Relaxed structures from a DFT study of the 180° domain wall on (10-10) in wurtzite Al0.917B0.083N

They can include metastable forms and reference structures, such as a clean host or a free molecule. Learned potentials proposed many of the starting structures, and made any amorphous part.

The alloy with the wall at one place (Al99B9N108), relaxed in r2SCAN+rVV10:
216
Lattice="9.8188 0 0.0129 0 9.1826 -0.0022 0.0309 1.5262 23.8961" pbc="T T T"
N 7.618 2.222 0.741
Al 9.527 2.235 0.898
N 2.683 8.343 0.919
Al 4.596 8.348 0.919
Al 4.521 2.248 0.962
N 2.585 2.394 1.01
N 2.609 5.092 1.005
Al 4.542 5.225 0.953
N 7.666 5.241 1.006
Al 9.588 5.25 0.964
N 7.592 8.346 1.001
Al 9.504 8.335 0.967
N 0.231 0.703 1.803
Al 2.107 0.731 1.798
N 5.151 0.708 1.782
Al 7.028 0.758 1.774
N 0.436 3.723 1.798
B 2.079 3.726 1.786
N 5.195 3.733 1.79
Al 7.039 3.68 1.765
N 0.266 6.806 1.808
Al 2.128 6.765 1.789
N 5.141 6.789 1.779
Al 7.026 6.779 1.819
N 2.664 3.733 3.357
Al 4.584 3.72 3.536
N 2.748 0.695 3.556
Al 4.636 0.706 3.58
Al 9.437 0.731 3.596
N 7.571 3.546 3.61
Al 9.494 3.695 3.565
N 2.701 6.806 3.563
Al 4.579 6.81 3.58
N 7.589 6.778 3.618
Al 9.472 6.799 3.59
N 7.533 0.882 3.658
Al 2.139 2.232 4.395
N 5.353 2.225 4.448
B 6.986 2.259 4.438
N 0.219 5.248 4.441
Al 2.119 5.242 4.392
N 5.149 5.251 4.426
N 0.226 8.356 4.432
Al 2.123 8.35 4.434
N 0.281 2.211 4.46
Al 7.024 5.162 4.47
N 5.159 8.351 4.481
Al 7.031 8.384 4.46
N 7.476 2.345 6.101
N 2.812 2.246 6.152
Al 4.708 2.218 6.234
Al 9.412 2.237 6.199
N 2.732 5.245 6.186
Al 9.449 5.22 6.235
Al 4.623 5.252 6.21
N 2.695 8.331 6.213
N 7.609 8.347 6.224
Al 9.499 8.35 6.236
N 7.541 5.088 6.293
Al 4.572 8.353 6.27
B 6.974 3.748 7.025
N 0.287 0.722 7.082
Al 2.199 0.721 7.08
Al 6.998 0.733 7.08
N 0.279 3.717 7.078
Al 2.143 3.72 7.08
N 5.367 3.751 7.081
N 0.23 6.775 7.08
Al 2.122 6.785 7.088
N 5.161 6.798 7.091
Al 7.033 6.763 7.084
N 5.103 0.685 7.293
N 7.537 3.695 8.608
N 2.909 0.694 8.842
N 7.659 0.688 8.808
Al 4.637 3.69 8.824
Al 9.459 3.713 8.826
B 4.547 0.688 8.855
Al 9.516 0.699 8.865
N 2.753 3.718 8.857
N 2.7 6.804 8.886
Al 4.579 6.841 8.856
N 7.607 6.818 8.853
Al 9.498 6.799 8.884
Al 6.992 2.179 9.647
Al 7.037 5.238 9.646
N 5.081 2.031 9.656
N 0.3 2.229 9.749
Al 2.122 5.243 9.737
N 5.163 5.264 9.716
N 0.311 8.348 9.704
Al 6.996 8.381 9.689
N 5.077 8.507 9.655
Al 2.189 2.172 9.769
N 0.231 5.227 9.752
Al 2.189 8.391 9.75
N 7.668 2.213 11.424
N 7.626 5.241 11.438
Al 4.528 2.13 11.504
N 2.698 5.246 11.522
Al 4.575 5.259 11.491
Al 9.55 8.343 11.492
Al 4.546 8.414 11.509
N 7.667 8.351 11.454
N 2.634 2.04 11.638
Al 9.557 2.225 11.56
Al 9.5 5.233 11.575
N 2.653 8.52 11.606
N 5.128 3.698 12.317
Al 7.055 3.718 12.312
N 0.251 6.8 12.344
N 5.152 6.827 12.313
Al 7.079 6.803 12.297
N 0.435 9.856 12.305
Al 7.085 9.873 12.325
Al 2.113 3.699 12.437
Al 2.156 6.847 12.351
B 2.069 9.855 12.354
N 5.22 9.87 12.38
N 0.222 3.735 12.58
N 2.314 9.848 14.025
B 0.462 3.739 14.225
Al 5.274 3.726 14.194
N 7.144 3.732 14.161
Al 0.369 6.747 14.192
N 2.268 6.791 14.194
Al 5.29 6.784 14.194
N 7.214 6.779 14.168
Al 0.425 9.896 14.154
Al 5.305 9.877 14.226
N 7.239 9.876 14.19
N 2.098 3.76 14.297
Al 2.813 2.194 15.01
Al 7.823 2.251 15.009
N 9.721 2.374 14.952
N 9.706 5.085 14.988
Al 7.795 5.22 15.016
Al 2.858 8.316 15.023
N 4.687 2.226 15.093
N 4.683 5.244 15.068
Al 2.815 5.295 15.101
N 4.728 8.325 15.053
Al 7.771 8.325 15.053
N 9.658 8.337 15.06
Al 0.405 2.243 16.779
N 2.291 2.196 16.818
N 7.203 2.202 16.797
Al 0.441 5.248 16.809
N 7.144 5.272 16.798
Al 0.454 8.29 16.822
Al 5.251 8.304 16.845
N 7.143 8.311 16.835
Al 5.318 2.221 16.877
Al 5.255 5.257 16.873
N 2.353 5.414 16.94
N 2.353 8.168 16.896
Al 7.703 3.744 17.715
N 9.606 3.742 17.711
Al 2.9 3.754 17.745
B 2.899 6.78 17.699
N 4.529 6.785 17.707
Al 7.75 6.78 17.704
N 9.611 6.774 17.664
Al 2.86 9.816 17.718
N 4.733 9.858 17.722
Al 7.765 9.851 17.705
N 9.662 9.856 17.669
N 4.8 3.729 17.919
N 2.359 6.779 19.268
Al 0.433 6.773 19.4
Al 0.385 3.731 19.457
N 2.241 3.723 19.465
B 5.353 3.732 19.49
N 6.984 3.732 19.473
Al 5.257 6.746 19.455
N 7.142 6.776 19.485
Al 0.397 9.872 19.455
N 2.29 9.88 19.496
Al 5.318 9.899 19.486
N 7.195 9.868 19.511
N 9.587 2.213 20.344
N 4.822 2.38 20.295
N 4.816 5.086 20.289
Al 2.907 5.236 20.275
N 9.587 5.269 20.316
Al 2.862 8.302 20.303
N 9.661 8.303 20.333
Al 2.904 2.25 20.356
Al 7.709 2.258 20.396
Al 7.697 5.22 20.381
N 4.735 8.32 20.352
Al 7.767 8.307 20.364
N 2.227 5.266 22.039
Al 0.349 2.208 22.107
N 2.232 2.232 22.128
Al 5.36 2.295 22.145
Al 5.349 5.186 22.146
Al 0.348 5.261 22.073
Al 0.4 8.321 22.116
N 2.276 8.3 22.107
Al 5.311 8.309 22.133
N 7.19 8.307 22.163
N 7.255 2.391 22.258
N 7.252 5.084 22.25
N 9.495 3.742 22.93
Al 2.839 9.866 22.949
N 4.766 9.89 22.938
N 4.653 3.735 23.021
B 7.857 3.737 22.997
Al 2.784 3.782 22.997
Al 2.794 6.742 22.992
Al 7.772 6.735 23.034
N 4.722 6.756 22.973
N 9.67 6.786 22.997
Al 7.737 9.901 23.023
N 9.642 9.852 23

The alloy with the wall at one place (Al99B9N108), relaxed in r2SCAN+rVV10:
216
Lattice="9.8188 0 -0.0132 0 9.1826 -0.0023 -0.0327 1.5259 23.8986" pbc="T T T"
N 2.61 5.276 0.736
N 2.665 2.187 0.904
Al 4.583 2.189 0.918
N 7.564 2.207 0.906
Al 9.469 2.169 0.902
Al 4.516 5.289 0.897
N 7.557 5.269 0.924
Al 9.466 5.31 0.915
Al 4.583 8.331 0.927
B 9.398 8.325 0.921
N 2.715 8.355 0.941
N 7.758 8.329 0.968
N 0.151 0.502 1.676
Al 2.091 3.725 1.736
Al 2.038 6.826 1.677
N 0.141 6.979 1.683
Al 2.043 0.672 1.766
N 5.174 0.655 1.819
Al 7.062 0.667 1.8
N 0.222 3.738 1.769
Al 6.99 3.739 1.788
N 5.1 3.751 1.778
N 5.161 6.81 1.79
Al 7.037 6.809 1.787
Al 9.515 0.64 3.517
Al 9.508 3.719 3.544
N 2.647 6.769 3.479
Al 9.45 6.85 3.512
Al 4.494 0.696 3.597
N 7.624 0.669 3.585
N 2.586 0.845 3.608
N 2.588 3.582 3.605
Al 4.492 3.702 3.558
N 7.618 3.724 3.574
Al 4.532 6.804 3.572
N 7.562 6.817 3.58
N 0.404 2.183 4.397
B 2.043 2.196 4.392
N 5.16 2.208 4.41
Al 2.074 5.23 4.419
N 5.11 5.249 4.412
N 0.197 5.294 4.413
Al 2.149 8.35 4.426
Al 7.016 2.196 4.454
Al 7.002 5.264 4.453
N 0.273 8.322 4.459
Al 6.951 8.341 4.478
N 5.024 8.336 4.603
N 2.592 2.204 5.965
Al 4.496 2.165 6.126
N 7.602 2.173 6.241
Al 9.51 2.18 6.167
N 2.662 5.277 6.192
Al 4.537 5.308 6.178
Al 9.447 5.294 6.199
N 2.864 8.32 6.175
B 4.496 8.329 6.176
N 7.608 8.329 6.205
Al 9.463 8.328 6.195
N 7.548 5.299 6.264
N 5.045 0.52 6.939
Al 2.132 0.669 7.001
Al 2.076 3.714 7.013
N 5.049 6.972 6.961
Al 6.955 0.615 7.099
N 0.243 0.658 7.107
N 0.202 3.736 7.068
N 5.096 3.715 7.054
Al 6.99 3.72 7.103
N 0.237 6.816 7.113
Al 2.136 6.828 7.084
Al 6.945 6.875 7.112
Al 4.576 0.638 8.774
N 2.717 0.675 8.788
N 2.653 3.713 8.826
Al 4.53 3.734 8.839
Al 9.45 3.722 8.847
Al 4.577 6.839 8.804
Al 9.414 0.632 8.879
N 7.571 3.719 8.893
N 2.712 6.828 8.876
Al 9.403 6.856 8.879
N 7.489 6.986 8.96
N 7.491 9.682 8.951
N 5.27 8.337 9.644
N 0.214 2.186 9.728
Al 2.138 2.156 9.723
N 5.084 2.181 9.679
N 0.165 5.285 9.699
Al 2.089 5.276 9.681
N 5.116 5.283 9.676
Al 7.021 5.316 9.739
N 0.268 8.331 9.743
B 6.896 8.333 9.715
Al 2.139 8.377 9.727
Al 6.982 2.147 9.75
N 7.08 8.337 11.357
N 2.195 5.273 11.548
Al 5.17 8.349 11.507
N 2.27 2.026 11.635
Al 0.334 2.165 11.586
Al 5.099 2.175 11.561
N 7.018 2.173 11.617
Al 0.28 5.272 11.559
Al 5.183 5.276 11.557
N 7.094 5.28 11.612
Al 0.343 8.365 11.583
N 2.28 8.509 11.635
Al 2.751 3.698 12.416
N 4.612 3.742 12.419
Al 7.659 3.711 12.434
N 9.545 3.718 12.397
Al 2.765 6.849 12.421
N 4.643 6.819 12.427
N 9.538 6.822 12.388
Al 7.662 6.872 12.392
B 2.795 9.839 12.41
N 4.438 9.833 12.424
Al 7.65 9.798 12.382
N 9.494 9.853 12.395
N 2.211 9.846 13.986
Al 0.29 9.841 14.15
Al 0.297 3.735 14.198
N 2.177 3.739 14.19
Al 5.215 3.739 14.201
N 7.096 3.711 14.232
Al 0.233 6.821 14.195
N 2.121 6.811 14.177
Al 5.256 6.844 14.211
N 7.113 9.662 14.225
Al 5.191 9.801 14.185
N 7.159 6.997 14.279
Al 2.755 2.173 15.018
N 9.541 2.183 15.038
Al 2.731 8.342 15.025
B 7.701 8.383 15.049
N 9.335 8.354 15.029
Al 7.664 2.097 15.086
N 4.653 2.182 15.059
Al 2.75 5.288 15.06
N 4.646 5.3 15.079
Al 7.661 5.311 15.077
N 9.534 5.27 15.065
N 4.59 8.309 15.113
N 7.201 8.482 16.714
Al 0.246 2.184 16.836
N 2.135 2.179 16.812
Al 5.244 2.157 16.838
N 2.189 5.288 16.843
N 7.077 5.255 16.838
Al 0.151 8.342 16.816
N 2.071 8.341 16.788
Al 5.288 8.351 16.843
N 7.156 2.026 16.911
Al 0.295 5.284 16.856
Al 5.205 5.284 16.879
B 7.714 9.866 17.646
Al 2.743 3.724 17.707
N 4.63 3.708 17.685
Al 7.671 3.692 17.709
N 9.549 3.733 17.718
Al 2.775 6.837 17.721
N 9.475 6.803 17.727
Al 7.6 6.852 17.68
Al 2.724 9.833 17.701
N 4.583 9.839 17.683
N 9.332 9.864 17.702
N 4.709 6.83 17.88
N 7.141 9.825 19.22
B 5.24 6.81 19.447
N 6.878 6.808 19.438
Al 5.239 9.801 19.398
Al 0.292 3.74 19.518
N 7.074 3.727 19.468
N 2.192 3.76 19.518
Al 5.201 3.768 19.453
Al 0.273 6.811 19.497
N 2.129 6.809 19.456
Al 0.234 9.834 19.479
N 2.141 9.815 19.491
N 4.688 5.441 20.226
N 4.699 8.167 20.233
Al 2.753 2.182 20.349
N 4.645 2.172 20.32
Al 7.66 2.163 20.279
Al 7.597 5.292 20.328
Al 7.605 8.321 20.295
N 9.533 2.183 20.379
Al 2.793 5.346 20.353
N 9.499 5.283 20.366
Al 2.788 8.264 20.366
N 9.498 8.326 20.41
N 2.159 2.189 22.122
Al 5.215 2.182 22.105
N 7.093 2.161 22.084
Al 5.148 5.308 22.075
N 7.012 5.282 22.108
Al 5.164 8.287 22.076
N 7.036 8.335 22.1
Al 0.287 2.176 22.192
Al 0.333 5.313 22.153
N 2.245 5.448 22.198
N 2.243 8.147 22.215
Al 0.334 8.297 22.217
N 4.627 3.736 22.935
Al 7.623 3.739 22.936
N 4.435 6.798 22.934
Al 2.721 3.773 22.957
N 9.548 3.754 22.955
B 2.808 6.793 22.962
Al 7.624 6.798 22.96
N 9.491 6.79 22.981
Al 2.723 9.812 22.99
N 4.629 9.833 22.954
Al 7.687 9.833 23.003
N 9.592 9.833 23.177

The alloy with the wall at one place (Al99B9N108), relaxed in r2SCAN+rVV10:
216
Lattice="9.8188 0 0 0 9.1827 0 -0.0647 1.5198 23.8989" pbc="T T T"
N 2.621 5.277 0.741
N 2.676 2.188 0.908
Al 4.592 2.19 0.924
N 7.573 2.208 0.901
Al 9.479 2.17 0.908
Al 4.526 5.29 0.903
N 7.566 5.271 0.918
Al 9.477 5.311 0.92
Al 4.593 8.332 0.933
B 9.41 8.326 0.927
N 2.726 8.356 0.945
N 7.768 8.33 0.964
N 0.162 0.503 1.667
Al 2.103 3.727 1.738
Al 2.05 6.827 1.682
N 0.153 6.979 1.673
Al 2.055 0.673 1.768
N 5.184 0.657 1.825
Al 7.073 0.669 1.794
N 0.234 3.739 1.758
Al 6.999 3.74 1.781
N 5.109 3.752 1.788
N 5.171 6.811 1.797
Al 7.047 6.81 1.781
Al 9.53 0.641 3.519
Al 9.521 3.722 3.542
N 2.662 6.772 3.488
Al 9.464 6.848 3.512
Al 4.507 0.697 3.607
N 7.637 0.672 3.578
N 2.6 0.846 3.613
N 2.602 3.583 3.611
Al 4.505 3.703 3.573
N 7.629 3.725 3.564
Al 4.546 6.807 3.583
N 7.574 6.817 3.573
N 0.42 2.188 4.378
B 2.055 2.198 4.384
N 5.17 2.206 4.427
Al 7.023 2.199 4.44
Al 2.09 5.233 4.426
N 0.214 5.292 4.396
N 5.12 5.253 4.429
Al 7.007 5.264 4.438
N 0.291 8.321 4.434
Al 2.166 8.352 4.435
Al 6.958 8.342 4.463
N 5.038 8.34 4.617
N 2.615 2.203 5.973
Al 4.51 2.158 6.155
N 7.619 2.182 6.221
Al 9.516 2.191 6.153
N 2.687 5.283 6.207
Al 4.553 5.316 6.21
N 7.567 5.293 6.242
Al 9.453 5.288 6.19
N 2.893 8.322 6.2
B 4.516 8.333 6.216
N 7.628 8.33 6.183
Al 9.471 8.324 6.176
N 5.056 0.52 6.976
N 0.241 0.66 7.014
Al 2.147 0.673 6.993
N 0.206 3.739 7.028
Al 2.109 3.713 7.001
N 5.091 3.714 7.047
N 0.241 6.813 7.039
N 5.072 6.978 6.99
Al 7.017 0.621 7.066
Al 7.019 3.723 7.07
Al 2.155 6.83 7.083
Al 7.01 6.87 7.079
Al 5.19 0.61 8.88
Al 0.23 0.658 8.874
N 2.151 0.676 8.875
Al 0.278 3.729 8.893
N 2.199 3.708 8.902
Al 5.184 3.728 8.91
N 7.092 3.73 8.939
Al 0.215 6.826 8.901
Al 5.194 6.874 8.896
N 2.133 6.837 8.966
N 7.133 6.974 8.985
N 7.129 9.687 8.971
N 4.63 2.169 9.742
N 4.636 5.3 9.736
B 7.664 8.335 9.749
Al 7.644 2.144 9.795
Al 2.755 2.158 9.785
N 9.525 2.197 9.772
Al 2.751 5.276 9.752
Al 7.647 5.32 9.786
N 9.515 5.267 9.754
N 4.565 8.336 9.777
N 9.319 8.34 9.755
Al 2.731 8.378 9.801
N 7.098 8.337 11.331
Al 0.336 2.167 11.545
Al 0.297 5.269 11.528
N 2.183 5.269 11.54
Al 5.2 5.282 11.543
Al 5.183 8.348 11.511
Al 0.272 8.366 11.513
N 2.245 2.033 11.629
Al 5.136 2.172 11.554
N 7.022 2.172 11.578
N 7.079 5.283 11.585
N 2.194 8.506 11.62
Al 2.749 3.698 12.431
N 4.621 3.742 12.42
Al 7.655 3.714 12.434
N 9.551 3.72 12.404
N 4.64 6.82 12.44
N 9.536 6.816 12.39
Al 2.74 6.856 12.43
Al 7.657 6.868 12.404
B 2.757 9.845 12.418
N 4.433 9.834 12.433
Al 7.645 9.802 12.395
N 9.488 9.86 12.398
N 2.205 9.848 13.982
Al 0.282 9.841 14.135
Al 0.293 3.735 14.189
N 2.175 3.74 14.198
Al 5.21 3.741 14.201
N 7.093 3.711 14.228
Al 0.227 6.823 14.184
N 2.116 6.812 14.184
Al 5.247 6.843 14.218
N 7.102 9.665 14.227
Al 5.177 9.803 14.19
N 7.153 6.996 14.283
Al 2.752 2.174 15.022
N 9.539 2.182 15.047
Al 2.726 8.344 15.028
N 9.33 8.355 15.038
Al 7.663 2.098 15.087
N 4.649 2.185 15.065
Al 2.748 5.289 15.065
N 4.643 5.299 15.086
Al 7.661 5.31 15.078
N 9.532 5.272 15.074
N 4.584 8.31 15.121
B 7.699 8.383 15.053
N 7.201 8.482 16.713
Al 0.245 2.185 16.832
N 2.134 2.179 16.814
Al 5.243 2.158 16.841
N 2.188 5.289 16.847
N 7.077 5.254 16.838
Al 0.149 8.343 16.812
N 2.069 8.343 16.79
Al 5.287 8.352 16.847
N 7.155 2.027 16.912
Al 0.294 5.285 16.852
Al 5.205 5.284 16.883
B 7.715 9.868 17.647
Al 2.743 3.725 17.709
N 4.63 3.709 17.69
Al 7.673 3.692 17.709
N 9.55 3.734 17.729
Al 2.775 6.839 17.722
N 9.475 6.804 17.738
Al 7.601 6.852 17.679
Al 2.724 9.835 17.703
N 4.584 9.84 17.687
N 9.332 9.865 17.714
N 4.71 6.831 17.883
N 7.143 9.826 19.219
B 5.242 6.811 19.448
N 6.881 6.809 19.437
Al 5.242 9.802 19.401
Al 0.295 3.741 19.515
N 7.077 3.728 19.468
N 2.195 3.761 19.52
Al 5.203 3.768 19.456
Al 0.276 6.812 19.494
N 2.132 6.811 19.458
Al 0.237 9.835 19.476
N 2.144 9.816 19.493
N 4.692 5.442 20.229
N 4.703 8.168 20.235
N 4.649 2.173 20.324
Al 7.664 2.164 20.277
Al 7.602 5.293 20.327
Al 7.609 8.322 20.293
Al 2.757 2.183 20.352
N 9.537 2.184 20.39
Al 2.797 5.347 20.354
N 9.503 5.284 20.376
Al 2.792 8.265 20.368
N 9.502 8.327 20.42
N 2.166 2.19 22.125
Al 5.221 2.183 22.108
N 7.098 2.162 22.082
Al 0.341 5.314 22.149
Al 5.153 5.309 22.077
N 7.018 5.283 22.106
Al 5.17 8.289 22.078
N 7.041 8.336 22.097
Al 0.294 2.176 22.189
N 2.253 5.449 22.201
N 2.251 8.148 22.218
Al 0.341 8.298 22.213
N 4.635 3.738 22.94
Al 7.631 3.74 22.932
N 4.443 6.799 22.939
Al 2.73 3.774 22.961
N 9.555 3.755 22.961
B 2.817 6.794 22.965
Al 7.631 6.799 22.955
N 9.498 6.791 22.987
Al 2.731 9.813 22.994
N 4.637 9.834 22.958
Al 7.694 9.834 23
N 9.599 9.834 23.185

The alloy with the wall at one place (Al99B9N108), relaxed in r2SCAN+rVV10:
216
Lattice="9.8188 0 0 0 9.1827 0 -0.0647 1.5198 23.8989" pbc="T T T"
N 2.62 5.277 0.742
N 2.675 2.188 0.909
Al 4.592 2.19 0.926
N 7.573 2.208 0.908
Al 9.479 2.17 0.916
Al 4.525 5.289 0.905
N 7.566 5.27 0.925
Al 9.476 5.311 0.927
Al 4.592 8.332 0.936
B 9.409 8.326 0.935
N 2.725 8.356 0.947
N 7.767 8.33 0.97
N 0.161 0.503 1.676
Al 2.101 3.726 1.741
Al 2.048 6.827 1.682
N 0.151 6.98 1.681
Al 2.053 0.673 1.771
N 5.183 0.657 1.828
Al 7.071 0.668 1.801
N 0.232 3.739 1.768
Al 6.999 3.74 1.79
N 5.109 3.752 1.789
N 5.169 6.81 1.799
Al 7.045 6.81 1.789
Al 9.523 0.641 3.528
N 2.656 6.77 3.486
Al 9.458 6.85 3.521
Al 4.502 0.697 3.606
N 7.631 0.671 3.587
N 2.594 0.846 3.614
N 2.597 3.583 3.611
Al 4.5 3.703 3.569
N 7.625 3.725 3.575
Al 9.515 3.721 3.553
Al 4.539 6.806 3.582
N 7.57 6.817 3.581
N 0.412 2.186 4.392
B 2.051 2.198 4.397
N 5.167 2.207 4.425
Al 2.084 5.231 4.427
N 0.206 5.294 4.406
N 5.116 5.25 4.427
Al 2.157 8.352 4.432
Al 7.023 2.198 4.456
Al 7.006 5.265 4.453
N 0.281 8.322 4.452
Al 6.958 8.341 4.479
N 5.032 8.338 4.616
N 2.598 2.206 5.973
Al 4.498 2.164 6.142
N 7.606 2.174 6.242
Al 9.517 2.184 6.168
N 2.67 5.277 6.203
Al 4.542 5.309 6.197
Al 9.451 5.294 6.197
N 2.871 8.32 6.183
B 4.496 8.331 6.193
N 7.613 8.33 6.205
Al 9.47 8.326 6.196
N 7.551 5.3 6.261
N 5.041 0.518 6.968
Al 2.148 0.671 7.015
Al 2.085 3.715 7.029
N 5.049 6.979 6.988
Al 6.951 0.616 7.095
N 0.256 0.66 7.081
N 0.207 3.741 7.057
N 5.095 3.712 7.074
Al 6.99 3.723 7.105
N 0.249 6.812 7.095
Al 2.152 6.829 7.099
Al 6.946 6.875 7.112
Al 4.597 0.629 8.822
Al 9.407 0.642 8.837
N 2.715 0.678 8.81
N 2.645 3.707 8.85
Al 9.445 3.735 8.836
Al 4.596 6.862 8.841
Al 4.533 3.724 8.861
N 7.557 3.731 8.89
N 2.712 6.839 8.898
Al 9.409 6.84 8.854
N 7.485 6.975 8.948
N 7.48 9.69 8.935
N 0.19 2.187 9.705
Al 2.075 2.152 9.749
N 0.183 5.285 9.717
Al 2.078 5.28 9.72
N 5.112 5.284 9.715
N 0.245 8.336 9.705
B 6.951 8.337 9.74
N 5.101 2.183 9.753
Al 6.983 2.152 9.776
Al 6.983 5.316 9.763
N 5.307 8.339 9.773
Al 2.094 8.382 9.757
N 7.547 8.34 11.293
Al 9.445 8.343 11.436
N 7.619 2.179 11.546
Al 9.492 2.198 11.5
N 2.659 5.282 11.506
Al 4.538 5.284 11.517
N 7.562 5.275 11.55
Al 9.436 5.268 11.507
Al 4.55 8.37 11.543
N 2.585 2.021 11.602
Al 4.486 2.147 11.554
N 2.629 8.509 11.593
N 0.152 6.824 12.343
N 0.359 9.839 12.285
B 2.007 9.849 12.348
N 0.209 3.741 12.358
Al 2.109 3.698 12.365
N 5.073 3.721 12.368
Al 6.998 3.714 12.383
N 5.125 6.814 12.398
Al 2.067 6.859 12.361
Al 7.041 6.869 12.361
Al 7.035 9.802 12.35
N 5.172 9.86 12.414
N 2.198 9.845 13.996
Al 0.288 9.837 14.146
Al 0.301 3.741 14.218
N 2.217 3.74 14.218
Al 5.186 3.737 14.241
Al 0.208 6.823 14.207
N 2.129 6.811 14.212
N 7.097 3.709 14.255
Al 5.254 6.842 14.259
N 7.183 7.001 14.308
N 7.196 9.664 14.266
Al 5.258 9.805 14.257
Al 2.766 2.164 15.007
N 9.554 2.186 15.039
Al 2.742 8.348 15.009
N 9.35 8.355 15.042
Al 7.694 2.111 15.089
N 4.656 2.173 15.082
Al 2.763 5.294 15.061
N 4.647 5.303 15.099
Al 7.669 5.308 15.074
N 9.532 5.269 15.079
N 4.601 8.318 15.129
B 7.74 8.389 15.059
N 7.217 8.487 16.733
Al 0.263 2.182 16.833
N 2.148 2.176 16.81
N 2.199 5.288 16.848
N 7.089 5.256 16.843
Al 0.178 8.344 16.818
N 2.092 8.345 16.787
N 7.171 2.028 16.915
Al 5.26 2.16 16.857
Al 0.308 5.285 16.858
Al 5.219 5.285 16.897
Al 5.303 8.351 16.865
B 7.727 9.863 17.648
Al 2.752 3.723 17.707
N 4.64 3.709 17.696
Al 7.684 3.693 17.713
N 9.562 3.732 17.728
Al 2.785 6.839 17.721
N 9.491 6.806 17.739
Al 7.616 6.853 17.685
Al 2.739 9.835 17.704
N 4.598 9.841 17.696
N 9.348 9.864 17.714
N 4.721 6.831 17.89
N 7.155 9.827 19.227
N 6.891 6.808 19.443
Al 5.254 9.802 19.41
Al 0.305 3.74 19.518
N 7.086 3.728 19.472
N 2.204 3.76 19.52
Al 5.213 3.768 19.463
Al 0.286 6.812 19.499
N 2.142 6.811 19.459
B 5.252 6.811 19.456
Al 0.247 9.835 19.479
N 2.154 9.816 19.494
N 4.7 5.442 20.233
N 4.712 8.168 20.241
N 4.657 2.173 20.329
Al 7.673 2.164 20.283
Al 7.61 5.293 20.332
Al 7.618 8.322 20.299
Al 2.764 2.183 20.354
N 9.546 2.184 20.393
Al 2.805 5.347 20.355
N 9.512 5.284 20.378
Al 2.8 8.265 20.37
N 9.511 8.328 20.424
N 2.171 2.19 22.126
Al 5.226 2.183 22.113
N 7.104 2.162 22.087
Al 5.159 5.309 22.082
N 7.023 5.283 22.112
Al 5.175 8.288 22.083
N 7.047 8.336 22.103
Al 0.298 2.177 22.194
Al 0.345 5.314 22.154
N 2.257 5.449 22.202
N 2.255 8.148 22.219
Al 0.346 8.298 22.219
N 4.638 3.738 22.943
Al 7.634 3.74 22.939
N 4.446 6.799 22.942
Al 2.733 3.774 22.962
N 9.558 3.755 22.968
B 2.819 6.794 22.967
Al 7.635 6.799 22.962
N 9.502 6.791 22.994
Al 2.735 9.813 22.995
N 4.641 9.834 22.962
Al 7.698 9.835 23.006
N 9.603 9.834 23.191
